Relaxed crystal structures

LuTl3 (Pm-3m), relaxed in PBE:
{"group": "Pm-3m", "cell": {"a": 4.759}, "sites": [["Lu", "1a", 0, 0, 0], ["Tl", "3c", 0, 0.5, 0.5]]}

ThCdTl2 (P4/mmm), relaxed in r2SCAN:
{"group": "P4/mmm", "cell": {"a": 4.815, "c": 4.645}, "sites": [["Th", "1a", 0, 0, 0], ["Cd", "1c", 0.5, 0.5, 0], ["Tl", "2e", 0, 0.5, 0.5]]}

ThTl2In (P4/mmm), relaxed in r2SCAN:
{"group": "P4/mmm", "cell": {"a": 4.795, "c": 4.747}, "sites": [["Th", "1a", 0, 0, 0], ["In", "1c", 0.5, 0.5, 0], ["Tl", "2e", 0, 0.5, 0.5]]}

Lu2Tl (P63/mmc), relaxed in r2SCAN:
{"group": "P6_3/mmc", "cell": {"a": 5.248, "c": 6.535}, "sites": [["Lu", "2a", 0, 0, 0], ["Lu", "2c", "1/3", "2/3", 0.25], ["Tl", "2d", "1/3", "2/3", 0.75]]}

LuTl3 (I4/mmm), relaxed in r2SCAN:
{"group": "I4/mmm", "cell": {"a": 4.549, "c": 10.116}, "sites": [["Lu", "2a", 0, 0, 0], ["Tl", "2b", 0, 0, 0.5], ["Tl", "4d", 0, 0.5, 0.25]]}

LuTl2 (I4/mmm), relaxed in r2SCAN:
{"group": "I4/mmm", "cell": {"a": 3.654, "c": 11.926}, "sites": [["Lu", "2a", 0, 0, 0], ["Tl", "4e", 0, 0, 0.3342]]}
